Relaxed structures from a DFT study of these cases:
- the reaction O-H* + HfI4 → O-HfI3* + HI at a full inhibitor layer of bis(dimethylamino)dimethylsilane (bound by SiMe2(NMe2)2 + H* → SiC4H12N* + C2H7N; 2.1 per nm²), less one molecule per cell, on amorphous SiO2 with 4.1 OH per nm²
- HfI4 adsorbed on a full inhibitor layer of bis(dimethylamino)dimethylsilane (bound by SiMe2(NMe2)2 + H* → SiC4H12N* + C2H7N; 2.1 per nm²), less one molecule per cell, on amorphous SiO2 with 4.1 OH per nm²
- the reaction O-[C4H12NSi]* + HfI4 → O-HfI3* + [C4H12NSi]I at a full inhibitor layer of bis(dimethylamino)dimethylsilane (bound by SiMe2(NMe2)2 + H* → SiC4H12N* + C2H7N; 2.1 per nm²), less one molecule per cell, on amorphous SiO2 with 4.1 OH per nm²
- the reaction O-H* + HfI4 → O-HfI3* + HI at a full inhibitor layer of bis(dimethylamino)dimethylsilane (bound by SiMe2(NMe2)2 + H* → SiC4H12N* + C2H7N; 2.1 per nm²) on amorphous SiO2 with 4.1 OH per nm²
- HfI4 adsorbed on a full inhibitor layer of bis(dimethylamino)dimethylsilane (bound by SiMe2(NMe2)2 + H* → SiC4H12N* + C2H7N; 2.1 per nm²) on amorphous SiO2 with 4.1 OH per nm²
- the reaction O-[C4H12NSi]* + HfI4 → O-HfI3* + [C4H12NSi]I at a full inhibitor layer of bis(dimethylamino)dimethylsilane (bound by SiMe2(NMe2)2 + H* → SiC4H12N* + C2H7N; 2.1 per nm²) on amorphous SiO2 with 4.1 OH per nm²

They can include metastable forms and reference structures, such as a clean host or a free molecule. Learned potentials proposed many of the starting structures, and made any amorphous part.

A slab (C12H45HfI4N3O60Si32), relaxed in r2SCAN+rVV10 with the first 34 atoms held:
157
Lattice="12.0481 0 0 -0.1842 12.0409 0 0 0 30" pbc="T T F"
H 6.495 8.504 6
H 1.397 2.37 6.221
H 5.891 4.253 6.189
H 11.44 11.547 6.235
O 0.269 11.591 6.618
O 0.771 2.226 6.933
O 8.161 3.645 7.092
H 10.633 4.226 7.212
Si 6.606 3.958 7.436
Si 6.571 8.685 7.449
Si 0.771 0.764 7.654
O 7.192 10.182 7.744
H 2.94 4.14 7.884
Si 9.444 3.98 8.027
O 5.941 2.668 8.148
O 7.549 7.546 8.092
O 5.076 8.57 8.086
O 2.237 0.405 8.21
O 6.488 5.182 8.481
O 9.145 0.083 8.704
O 11.695 0.874 8.784
O 9.067 5.368 8.81
O 3.884 10.753 8.875
O 9.703 2.679 8.951
Si 7.654 6.183 8.968
Si 7.948 10.878 9.001
Si 3.326 0.06 9.346
Si 10.2 1.178 9.301
Si 4.285 9.267 9.312
O 8.806 9.659 9.647
O 2.968 8.441 9.835
O 6.863 11.426 10.101
O 5.329 9.28 10.562
O 2.308 11.819 10.685
Si 3.012 4.319 9.34
O 2.972 5.908 9.531
O 4.467 1.172 9.665
Si 5.366 2.522 9.672
O 4.387 3.761 9.984
O 1.805 3.62 10.168
O 7.257 6.474 10.497
Si 2.799 7.048 10.636
O 6.53 2.633 10.82
O 10.38 1.118 10.897
Si 9.179 9.452 11.217
O 1.375 6.794 11.401
O 10.671 9.978 11.461
O 11.749 3.317 11.579
O 4.083 7.083 11.644
Si 1.315 3.354 11.689
O 8.974 7.937 11.717
Si 7.124 11.498 11.705
O 9.074 3.179 11.781
Si 10.49 2.369 11.929
Si 7.62 7.063 11.945
Si 4.962 8.432 11.932
O 8.029 0.857 11.963
Si 7.647 2.42 11.985
Si 2.005 0.348 12.106
O 8.168 10.343 12.117
O 2.003 1.973 12.219
O 0.295 11.918 12.209
O 6.395 7.978 12.522
O 1.728 4.584 12.699
Si 11.541 10.606 12.659
O 5.899 11.412 12.762
Si 1.169 6.109 12.888
O 4.024 9.347 12.878
O 7.843 5.854 12.977
O 0.581 9.447 12.975
O 2.711 11.694 13.268
O 10.811 1.789 13.394
O 7.186 2.658 13.524
O 11.788 6.01 13.676
O 1.954 7.209 13.811
H 4.917 5.417 13.946
Si 3.372 10.375 13.949
O 10.602 11.146 13.881
Si 1.187 8.595 14.213
H 7.874 10.084 14.44
Si 5.978 11.296 14.415
Si 10.484 0.618 14.452
Si 8.518 5.8 14.456
O 9.548 7.066 14.489
H 4.684 7.043 14.584
O 8.896 0.751 14.717
O 9.421 4.473 14.669
Si 7.615 1.74 14.831
C 4.681 5.984 14.85
Si 11.078 6.827 14.943
O 2.295 9.571 14.866
O 7.027 10.173 14.886
O 4.524 10.856 14.954
O 6.388 0.715 15.061
H 4.766 3.273 15.086
O -0.116 8.208 15.079
H 3.661 5.744 15.151
H 9.022 3.839 15.298
H 1.971 4.352 15.524
O 7.412 5.911 15.612
H 0.212 4.268 15.681
O 11.361 0.888 15.774
O 7.888 2.735 16.063
C 4.756 3.172 16.172
C 1.153 4.059 16.185
Si 5.898 5.718 16.213
H 2.164 0.904 16.303
H 1.212 2.981 16.348
H 7.086 3.351 16.281
H 4.984 2.132 16.408
H 11.354 9.921 16.4
H 3.743 3.381 16.519
O 11.04 6.245 16.462
H 0.962 10.519 16.486
N 5.773 4.045 16.771
C -0.004 10.514 16.989
Si 11.647 0.191 17.253
H 10.589 3.949 17.28
H 5.568 7.904 17.26
C 2.232 0.798 17.39
I 8.9 8.798 17.444
C 5.678 6.881 17.629
I 1.891 7.299 17.625
H 2.449 11.838 17.606
H 9.073 12.036 17.673
H 2.965 1.525 17.75
Si 1.308 4.892 17.828
N 0.933 1.034 18.017
H 0.121 10.023 17.958
H 11.598 2.82 18.214
C 6.096 3.716 18.169
H 4.791 6.639 18.218
C 10.107 0.315 18.281
H 6.105 2.63 18.287
C 10.988 3.724 18.268
H 3.616 4.436 18.299
H 6.541 6.865 18.296
Hf 10.701 6.916 18.309
H 7.093 4.083 18.405
H 9.892 1.324 18.632
N 11.817 4.867 18.769
H 5.407 4.141 18.902
C 2.702 4.255 18.86
H 10.16 3.574 18.957
H 2.623 3.184 19.051
H 9.969 11.685 19.142
C 1.021 0.803 19.458
H 1.078 11.799 19.711
H 2.79 4.784 19.808
H 0.08 1.058 19.948
H 1.809 1.426 19.895
I 8.713 5.819 19.9
C 0.051 4.635 20.215
H 0.537 3.667 20.36
I 11.671 8.436 20.453
H 0.683 5.429 20.607
H 11.157 4.646 20.76

A slab (C8H33HfI3N2O60Si31), relaxed in r2SCAN+rVV10 with the first 34 atoms held:
138
Lattice="12.0481 0 0 -0.1842 12.0409 0 0 0 30" pbc="T T F"
H 6.495 8.504 6
H 1.397 2.37 6.221
H 5.891 4.253 6.189
H 11.44 11.547 6.235
O 0.269 11.591 6.618
O 0.771 2.226 6.933
O 8.161 3.645 7.092
H 10.633 4.226 7.212
Si 6.606 3.958 7.436
Si 6.571 8.685 7.449
Si 0.771 0.764 7.654
O 7.192 10.182 7.744
H 2.94 4.14 7.884
Si 9.444 3.98 8.027
O 5.941 2.668 8.148
O 7.549 7.546 8.092
O 5.076 8.57 8.086
O 2.237 0.405 8.21
O 6.488 5.182 8.481
O 9.145 0.083 8.704
O 11.695 0.874 8.784
O 9.067 5.368 8.81
O 3.884 10.753 8.875
O 9.703 2.679 8.951
Si 7.654 6.183 8.968
Si 7.948 10.878 9.001
Si 3.326 0.06 9.346
Si 10.2 1.178 9.301
Si 4.285 9.267 9.312
O 8.806 9.659 9.647
O 2.968 8.441 9.835
O 6.863 11.426 10.101
O 5.329 9.28 10.562
O 2.308 11.819 10.685
Si 3.013 4.303 9.336
O 2.993 5.896 9.5
O 4.469 1.167 9.662
Si 5.366 2.516 9.667
O 4.386 3.751 9.988
O 1.806 3.599 10.161
O 7.298 6.465 10.514
Si 2.837 7.034 10.605
O 6.538 2.622 10.796
O 10.373 1.112 10.898
Si 9.193 9.472 11.213
O 1.409 6.795 11.354
O 10.68 10.01 11.454
O 11.749 3.3 11.587
O 4.122 7.052 11.612
Si 1.317 3.326 11.684
O 9.009 7.961 11.728
Si 7.114 11.499 11.706
O 9.058 3.184 11.768
Si 10.471 2.372 11.925
Si 4.979 8.413 11.925
O 8 0.862 12.01
Si 7.629 2.433 11.985
Si 7.664 7.077 11.956
Si 2.013 0.306 12.131
O 8.165 10.347 12.107
O 1.983 1.936 12.223
O 0.323 11.84 12.332
O 6.413 7.968 12.52
O 1.756 4.571 12.667
Si 11.448 10.598 12.746
O 5.88 11.37 12.744
Si 1.212 6.104 12.823
O 4.009 9.293 12.87
O 7.963 5.926 13.029
O 0.337 9.36 13.21
O 2.761 11.653 13.261
O 10.745 1.799 13.395
O 7.116 2.737 13.488
O 11.784 6.036 13.511
O 1.972 7.191 13.783
O 10.381 11.192 13.831
Si 3.388 10.323 13.955
H 5.175 4.653 14.211
Si 1.18 8.529 14.317
H 7.918 10.221 14.371
Si 5.965 11.326 14.4
Si 10.33 0.659 14.456
Si 8.504 5.864 14.559
O 9.675 6.997 14.73
O 8.781 0.951 14.811
Si 7.435 1.86 14.849
O 9.221 4.448 14.84
H 4.487 7.126 14.818
H 4.574 3.123 14.861
Si 11.231 6.64 14.933
O 2.292 9.548 14.872
O 7.127 10.33 14.908
O 6.234 0.785 14.98
O 4.558 10.769 14.953
C 4.65 4.198 15.053
H 3.635 4.609 15.098
O 0.055 7.97 15.341
H 0.68 2.782 15.489
H 8.767 3.884 15.497
O 7.318 6.187 15.581
O 11.259 0.791 15.735
C 4.76 7.331 15.855
H 5.202 8.33 15.895
H 2.274 2.246 16.07
O 7.485 2.858 16.109
H 6.688 3.52 16.193
O 11.443 5.671 16.232
N 5.389 4.434 16.305
C 1.342 2.763 16.354
H 3.838 7.347 16.441
Si 5.969 6.092 16.5
H 1.609 3.801 16.59
H 1.607 11.351 16.762
H 0.195 10.328 17.035
H 4.615 2.714 17.225
Si 11.837 0.683 17.262
C 4.719 3.783 17.436
C 0.709 11.232 17.372
N 0.677 2.152 17.493
H 3.719 4.192 17.62
Hf 11.419 6.045 18.096
H 9.642 1.28 18.202
H 5.315 3.893 18.341
C 6.403 6.365 18.277
H 9.763 11.584 18.315
C 10.402 0.53 18.428
H 6.835 7.36 18.392
I 10.001 8.294 18.388
H 1.033 11.053 18.402
H 2.455 1.709 18.59
H 7.139 5.642 18.639
C 1.482 2.216 18.7
H 5.521 6.31 18.92
I 1.888 6.505 18.939
H 1.682 3.256 18.979
H 10.689 0.642 19.476
H 0.955 1.752 19.538
I 10.133 4.164 19.497

A molecule (C4H12INSi), relaxed in r2SCAN+rVV10:
19
C4H12INSi
Si -0.025 0.781 0.214
C -0.87 1.735 -1.136
H -0.771 2.804 -0.938
H -0.41 1.518 -2.103
H -1.935 1.513 -1.198
C 1.71 1.367 0.524
H 2.354 1.116 -0.322
H 2.138 0.937 1.429
H 1.709 2.451 0.647
C -1.271 -1.522 -0.602
N -0.05 -0.898 -0.119
C 0.721 -1.809 0.713
H -1.818 -0.843 -1.256
H -1.026 -2.419 -1.178
H -1.936 -1.818 0.221
H 0.164 -2.121 1.608
H 1.652 -1.343 1.035
H 0.974 -2.708 0.142
I -1.311 1.26 2.32

A slab (C8H34HfI4N2O60Si31), relaxed in r2SCAN+rVV10 with the first 34 atoms held:
140
Lattice="12.0481 0 0 -0.1842 12.0409 0 0 0 27.5" pbc="T T F"
H 6.495 8.504 6
H 1.397 2.37 6.221
H 5.891 4.253 6.189
H 11.44 11.547 6.235
O 0.269 11.591 6.618
O 0.771 2.226 6.933
O 8.161 3.645 7.092
H 10.633 4.226 7.212
Si 6.606 3.958 7.436
Si 6.571 8.685 7.449
Si 0.771 0.764 7.654
O 7.192 10.182 7.743
H 2.94 4.14 7.884
Si 9.444 3.98 8.027
O 5.941 2.668 8.148
O 7.549 7.546 8.092
O 5.076 8.57 8.086
O 2.237 0.405 8.21
O 6.488 5.182 8.481
O 9.145 0.083 8.704
O 11.695 0.874 8.784
O 9.067 5.368 8.81
O 3.884 10.753 8.875
O 9.703 2.679 8.951
Si 7.654 6.183 8.968
Si 7.948 10.878 9
Si 3.326 0.06 9.347
Si 10.2 1.178 9.301
Si 4.285 9.267 9.312
O 8.806 9.659 9.647
O 2.968 8.441 9.835
O 6.863 11.426 10.101
O 5.329 9.28 10.562
O 2.308 11.819 10.685
Si 3.023 4.294 9.33
O 3.019 5.889 9.466
O 4.473 1.163 9.66
Si 5.367 2.511 9.663
O 4.392 3.746 9.992
O 1.814 3.584 10.146
O 7.313 6.457 10.522
Si 2.851 7.022 10.574
O 6.558 2.616 10.773
O 10.339 1.079 10.899
Si 9.186 9.484 11.225
O 1.402 6.793 11.271
O 11.739 3.259 11.53
O 10.652 10.039 11.536
O 4.131 7.032 11.584
Si 1.309 3.307 11.662
O 9.008 7.969 11.734
Si 7.088 11.49 11.707
O 9.058 3.161 11.836
Si 10.483 2.327 11.919
Si 4.965 8.401 11.917
O 7.97 0.852 12.039
Si 7.597 2.415 11.998
Si 7.661 7.091 11.962
Si 2.002 0.281 12.142
O 8.139 10.343 12.11
O 1.964 1.918 12.219
O 0.314 11.817 12.365
O 6.405 7.974 12.514
O 1.7 4.577 12.626
Si 1.165 6.121 12.734
O 5.84 11.357 12.723
Si 11.398 10.627 12.848
O 3.98 9.26 12.86
O 7.958 5.969 13.063
O 11.702 6.119 13.331
O 2.741 11.607 13.27
O 10.759 1.825 13.407
O 0.219 9.369 13.38
O 7.049 2.775 13.473
H 9.294 3.865 13.582
O 1.929 7.18 13.718
O 10.349 11.278 13.922
Si 3.366 10.274 13.965
Si 1.135 8.469 14.369
H 7.968 10.349 14.361
Si 5.949 11.319 14.381
Si 10.306 0.755 14.543
O 9.273 4.217 14.482
Si 8.567 5.677 14.534
O 8.746 1.096 14.833
Si 7.346 1.929 14.866
Si 11.3 6.452 14.899
O 9.715 6.77 14.925
O 2.285 9.479 14.891
O 7.147 10.349 14.865
O 4.565 10.711 14.938
O 6.214 0.776 14.95
H 1.503 2.821 15.146
H 4.622 6.477 15.13
H 5.516 7.996 15.052
H 2.514 4.25 15.384
O 0.09 7.772 15.4
O 7.436 5.645 15.669
C 5.109 7.246 15.735
O 11.224 0.877 15.843
O 11.662 5.214 15.838
C 1.905 3.503 15.9
H 7.264 3.823 16.051
O 7.149 2.865 16.154
H 11.31 1.752 16.332
H 4.353 7.739 16.349
H 2.573 2.929 16.546
H 7.901 8.585 16.611
Si 6.516 6.57 16.735
Si 0.531 4.306 16.846
H 9.709 4.026 17.009
H 4.056 5.213 17.155
C 7.645 7.879 17.404
N 11.516 3.045 17.451
H 4.941 3.727 17.555
C 10.148 3.432 17.808
H 1.709 6.246 17.814
H 8.578 7.465 17.792
H 9.532 2.536 17.933
C 4.741 4.76 17.872
I 4.073 0.436 17.98
N 5.957 5.541 17.979
I 0.169 10.17 17.978
H 1.085 1.942 18.247
C 1.119 5.417 18.214
H 7.161 8.443 18.204
C 0.068 2.234 18.517
H 11.535 1.318 18.655
H 10.11 4.003 18.746
H 0.271 5.853 18.749
H 7.151 3.979 18.775
H 4.23 4.721 18.842
H 1.741 4.89 18.941
C 6.859 5.017 18.989
H 7.765 5.622 19.048
Hf 2.435 10.657 19.269
H 0.1 2.768 19.477
I 3.832 8.393 19.519
H 6.382 5.033 19.976
I 1.831 11.627 21.679

A slab (C8H34HfI4N2O60Si31), relaxed in r2SCAN+rVV10 with the first 34 atoms held:
140
Lattice="12.0481 0 0 -0.1842 12.0409 0 0 0 27.5" pbc="T T F"
H 6.495 8.504 6
H 1.397 2.37 6.221
H 5.891 4.253 6.189
H 11.44 11.547 6.235
O 0.269 11.591 6.618
O 0.771 2.226 6.933
O 8.161 3.645 7.092
H 10.633 4.226 7.212
Si 6.606 3.958 7.436
Si 6.571 8.685 7.449
Si 0.771 0.764 7.654
O 7.192 10.182 7.743
H 2.94 4.14 7.884
Si 9.444 3.98 8.027
O 5.941 2.668 8.148
O 7.549 7.546 8.092
O 5.076 8.57 8.086
O 2.237 0.405 8.21
O 6.488 5.182 8.481
O 9.145 0.083 8.704
O 11.695 0.874 8.784
O 9.067 5.368 8.81
O 3.884 10.753 8.875
O 9.703 2.679 8.951
Si 7.654 6.183 8.968
Si 7.948 10.878 9
Si 3.326 0.06 9.347
Si 10.2 1.178 9.301
Si 4.285 9.267 9.312
O 8.806 9.659 9.647
O 2.968 8.441 9.835
O 6.863 11.426 10.101
O 5.329 9.28 10.562
O 2.308 11.819 10.685
Si 3.001 4.311 9.335
O 2.988 5.904 9.487
O 4.469 1.167 9.659
Si 5.351 2.522 9.657
O 4.373 3.754 9.984
O 1.793 3.624 10.167
O 7.331 6.46 10.526
Si 2.835 7.034 10.602
O 6.539 2.639 10.765
O 10.339 1.095 10.902
Si 9.197 9.492 11.217
O 1.405 6.815 11.343
O 10.671 10.058 11.453
O 11.744 3.27 11.575
O 4.128 7.04 11.598
O 9.056 3.17 11.745
Si 1.31 3.337 11.691
Si 7.09 11.493 11.702
O 9.016 7.984 11.758
Si 10.467 2.353 11.931
Si 4.975 8.403 11.924
Si 7.616 2.453 11.954
Si 7.687 7.074 11.971
Si 2.023 0.327 12.13
O 7.926 0.872 12.055
O 8.168 10.369 12.108
O 2.017 1.96 12.213
O 0.312 11.913 12.314
O 6.411 7.937 12.526
O 1.693 4.598 12.675
Si 11.453 10.66 12.732
O 5.838 11.299 12.701
Si 1.156 6.137 12.809
O 3.992 9.258 12.88
O 8.02 5.92 13.045
O 0.387 9.441 13.141
O 2.759 11.641 13.251
O 10.744 1.792 13.405
O 7.088 2.826 13.447
O 11.7 6.131 13.437
O 1.903 7.211 13.799
O 10.399 11.228 13.849
Si 3.37 10.309 13.957
Si 1.128 8.579 14.292
H 7.943 10.27 14.289
H 4.624 5.393 14.361
Si 5.948 11.284 14.357
Si 10.302 0.68 14.49
O 9.44 4.183 14.469
Si 8.645 5.599 14.498
Si 7.36 1.859 14.736
O 6.191 0.778 14.841
O 8.743 1.039 14.789
O 7.162 10.346 14.846
O 2.265 9.556 14.88
O 4.566 10.718 14.944
Si 11.284 6.634 14.959
O 9.664 6.774 14.964
O -0.087 8.096 15.246
H 4.772 3.89 15.285
H 9.91 3.964 15.291
H 5.714 7.961 15.268
C 4.642 4.968 15.37
O 7.445 5.419 15.577
O 11.163 0.749 15.843
H 7.42 3.796 15.843
H 3.663 5.151 15.816
O 7.153 2.858 16.038
O 11.816 5.648 16.106
Si 6.002 5.802 16.302
C 5.796 7.636 16.309
H 2.493 6.964 16.478
H 10.844 1.322 16.555
H 6.639 8.18 16.737
H 4.883 7.958 16.814
H 1.888 3.918 17.321
H 1.516 8.167 17.326
C 1.884 7.141 17.368
Si 0.507 5.898 17.6
H 11.025 8.222 17.591
I 4.257 1.921 17.755
I 9.655 3.315 18.004
N 6.245 5.116 17.956
C 1.238 4.283 18.12
H 8.222 5.923 18.05
Hf 6.885 2.575 18.228
H 4.147 4.85 18.219
H 2.541 7.076 18.24
I 7.449 11.983 18.192
H 0.504 3.503 18.321
C 7.301 5.937 18.63
C 10.853 7.821 18.591
C 4.976 5.356 18.708
N 11.43 6.497 18.737
H 6.96 6.97 18.75
H 4.772 6.431 18.769
H 9.767 7.797 18.755
H 1.857 4.397 19.013
H 11.276 8.533 19.313
H 7.507 5.526 19.618
H 5.068 4.967 19.722
C 11.191 5.929 20.048
H 11.643 4.943 20.136
H 10.116 5.814 20.237
H 11.602 6.57 20.841
I 6.829 2.936 20.933

A slab (C8H34HfI4N2O60Si31), relaxed in r2SCAN+rVV10 with the first 34 atoms held:
140
Lattice="12.0481 0 0 -0.1842 12.0409 0 0 0 27.5" pbc="T T F"
H 6.495 8.504 6
H 1.397 2.37 6.221
H 5.891 4.253 6.189
H 11.44 11.547 6.235
O 0.269 11.591 6.618
O 0.771 2.226 6.933
O 8.161 3.645 7.092
H 10.633 4.226 7.212
Si 6.606 3.958 7.436
Si 6.571 8.685 7.449
Si 0.771 0.764 7.654
O 7.192 10.182 7.743
H 2.94 4.14 7.884
Si 9.444 3.98 8.027
O 5.941 2.668 8.148
O 7.549 7.546 8.092
O 5.076 8.57 8.086
O 2.237 0.405 8.21
O 6.488 5.182 8.481
O 9.145 0.083 8.704
O 11.695 0.874 8.784
O 9.067 5.368 8.81
O 3.884 10.753 8.875
O 9.703 2.679 8.951
Si 7.654 6.183 8.968
Si 7.948 10.878 9
Si 3.326 0.06 9.347
Si 10.2 1.178 9.301
Si 4.285 9.267 9.312
O 8.806 9.659 9.647
O 2.968 8.441 9.835
O 6.863 11.426 10.101
O 5.329 9.28 10.562
O 2.308 11.819 10.685
Si 3.001 4.311 9.334
O 2.988 5.905 9.486
O 4.469 1.167 9.66
Si 5.352 2.522 9.657
O 4.374 3.754 9.984
O 1.792 3.624 10.166
O 7.332 6.46 10.526
Si 2.835 7.034 10.601
O 6.539 2.639 10.768
O 10.339 1.094 10.902
Si 9.198 9.491 11.216
O 1.404 6.816 11.341
O 10.672 10.059 11.446
O 11.743 3.27 11.575
O 4.128 7.039 11.598
O 9.056 3.168 11.747
Si 1.31 3.338 11.69
Si 7.09 11.491 11.702
O 9.018 7.983 11.759
Si 10.467 2.352 11.932
Si 4.975 8.403 11.924
Si 7.616 2.45 11.957
Si 7.687 7.074 11.972
Si 2.024 0.328 12.13
O 7.925 0.87 12.055
O 8.169 10.368 12.107
O 2.017 1.961 12.213
O 0.314 11.913 12.315
O 6.411 7.938 12.526
O 1.692 4.6 12.674
Si 11.455 10.658 12.727
O 5.839 11.294 12.703
Si 1.154 6.139 12.807
O 3.99 9.257 12.879
O 8.017 5.92 13.047
O 0.389 9.436 13.129
O 2.764 11.644 13.25
O 10.747 1.789 13.405
O 11.698 6.137 13.432
O 7.09 2.82 13.452
O 1.902 7.212 13.797
O 10.401 11.222 13.845
Si 3.369 10.309 13.956
Si 1.126 8.58 14.287
H 7.949 10.271 14.303
H 4.564 5.432 14.426
Si 5.948 11.276 14.359
Si 10.308 0.674 14.488
O 9.443 4.184 14.467
Si 8.645 5.599 14.499
Si 7.366 1.85 14.739
O 6.196 0.769 14.846
O 8.748 1.028 14.787
O 7.157 10.332 14.848
O 2.26 9.559 14.877
O 4.565 10.711 14.946
Si 11.284 6.637 14.956
O 9.665 6.774 14.964
O -0.088 8.099 15.242
H 4.817 3.887 15.254
H 9.919 3.965 15.286
H 5.73 7.961 15.309
C 4.647 4.953 15.407
O 7.449 5.417 15.581
O 11.173 0.737 15.839
H 7.432 3.785 15.848
H 3.682 5.066 15.906
O 7.168 2.847 16.044
O 11.824 5.649 16.099
Si 6.014 5.791 16.326
C 5.798 7.624 16.348
H 2.503 6.95 16.405
H 10.865 1.322 16.547
H 4.874 7.933 16.842
H 6.63 8.167 16.796
H 1.909 3.917 17.275
C 1.927 7.133 17.316
H 1.586 8.169 17.294
Si 0.543 5.903 17.579
H 11.143 8.267 17.631
I 4.285 1.907 17.782
I 9.693 3.29 17.994
N 6.279 5.099 17.977
H 8.254 5.913 18.042
C 1.274 4.282 18.087
Hf 6.917 2.558 18.236
H 2.611 7.045 18.165
I 7.48 11.96 18.178
H 0.538 3.505 18.293
H 4.187 4.822 18.279
C 7.345 5.916 18.64
C 10.919 7.835 18.607
C 5.022 5.336 18.75
N 11.495 6.509 18.741
H 9.826 7.807 18.716
H 4.812 6.41 18.81
H 7.002 6.946 18.779
H 1.906 4.386 18.971
H 11.305 8.522 19.373
H 7.571 5.494 19.619
H 5.134 4.953 19.764
C 11.232 5.913 20.035
H 11.693 4.929 20.112
H 10.154 5.783 20.201
H 11.62 6.542 20.848
I 6.892 2.902 20.943

A slab (C8H34N2O60Si31), relaxed in r2SCAN+rVV10 with the first 34 atoms held:
135
Lattice="12.0481 0 0 -0.1842 12.0409 0 0 0 27.5" pbc="T T F"
H 6.495 8.504 6
H 1.397 2.37 6.221
H 5.891 4.253 6.189
H 11.44 11.547 6.235
O 0.269 11.591 6.618
O 0.771 2.226 6.933
O 8.161 3.645 7.092
H 10.633 4.226 7.212
Si 6.606 3.958 7.436
Si 6.571 8.685 7.449
Si 0.771 0.764 7.654
O 7.192 10.182 7.743
H 2.94 4.14 7.884
Si 9.444 3.98 8.027
O 5.941 2.668 8.148
O 7.549 7.546 8.092
O 5.076 8.57 8.086
O 2.237 0.405 8.21
O 6.488 5.182 8.481
O 9.145 0.083 8.704
O 11.695 0.874 8.784
O 9.067 5.368 8.81
O 3.884 10.753 8.875
O 9.703 2.679 8.951
Si 7.654 6.183 8.968
Si 7.948 10.878 9
Si 3.326 0.06 9.347
Si 10.2 1.178 9.301
Si 4.285 9.267 9.312
O 8.806 9.659 9.647
O 2.968 8.441 9.835
O 6.863 11.426 10.101
O 5.329 9.28 10.562
O 2.308 11.819 10.685
Si 3.012 4.295 9.333
O 3.007 5.891 9.475
O 4.47 1.165 9.659
Si 5.366 2.514 9.671
O 4.383 3.747 9.989
O 1.802 3.598 10.16
O 7.289 6.473 10.507
Si 2.851 7.026 10.581
O 6.524 2.617 10.816
O 10.346 1.094 10.9
Si 9.185 9.469 11.215
O 1.416 6.801 11.307
O 10.674 9.994 11.465
O 11.726 3.274 11.561
O 4.135 7.042 11.586
Si 1.292 3.312 11.674
O 8.999 7.959 11.738
Si 7.096 11.493 11.708
O 9.037 3.164 11.772
Si 10.449 2.354 11.926
Si 4.977 8.407 11.923
Si 7.604 2.431 12.02
Si 7.661 7.065 11.953
Si 2 0.291 12.131
O 7.961 0.857 12.053
O 8.158 10.348 12.106
O 1.962 1.925 12.222
O 0.31 11.822 12.321
O 6.405 7.944 12.53
O 1.691 4.572 12.655
O 5.849 11.333 12.726
Si 1.169 6.116 12.761
Si 11.439 10.585 12.755
O 3.997 9.256 12.886
O 7.974 5.884 12.988
O 0.314 9.348 13.243
O 11.698 6.139 13.341
O 2.731 11.613 13.262
O 10.749 1.785 13.398
O 7.108 2.762 13.528
H 4.861 5.769 13.591
O 1.932 7.156 13.771
O 10.378 11.182 13.844
Si 3.365 10.291 13.966
H 5 4.117 14.183
Si 1.148 8.49 14.332
H 7.905 10.23 14.354
Si 5.946 11.318 14.384
Si 10.323 0.644 14.459
O 9.297 4.269 14.534
C 4.723 5.134 14.467
Si 8.532 5.702 14.495
H 3.656 5.149 14.7
O 8.787 0.964 14.823
O 9.647 6.856 14.836
O 6.235 0.778 14.941
Si 7.434 1.872 14.888
Si 11.233 6.562 14.859
O 2.279 9.495 14.889
O 7.109 10.317 14.887
O 4.542 10.754 14.949
H 9.883 4.144 15.287
O 0.021 7.892 15.341
O 7.33 5.86 15.538
H 5.392 8.173 15.697
O 11.288 0.674 15.759
O 11.567 5.37 15.899
Si 5.728 5.753 15.89
O 7.486 2.735 16.227
H 11.289 1.45 16.322
H 3.977 3.509 16.449
H 6.786 3.409 16.479
C 5.222 7.432 16.483
H 4.17 7.48 16.769
H 0.781 2.939 16.927
H 2.285 5.85 16.92
N 5.689 4.521 17.139
H 5.825 7.74 17.34
C 4.494 3.72 17.385
Si -0.031 5.182 17.485
H 1.384 7.198 17.612
H 10.77 7.648 17.562
H 11.24 2.864 17.735
C 0.173 3.351 17.737
C 1.56 6.123 17.692
H 4.777 2.763 17.836
H 3.793 4.221 18.063
H 7.31 5.377 18.161
C 6.388 4.836 18.382
C 10.345 7.146 18.432
H 9.253 7.228 18.354
N 10.757 5.754 18.493
H 0.661 3.094 18.678
H 2.012 5.931 18.669
H 6.655 3.912 18.904
H 5.774 5.448 19.057
H 10.662 7.702 19.325
H 10.541 4.026 19.668
H 9.165 5.129 19.714
C 10.26 5.078 19.672
H 10.644 5.53 20.597
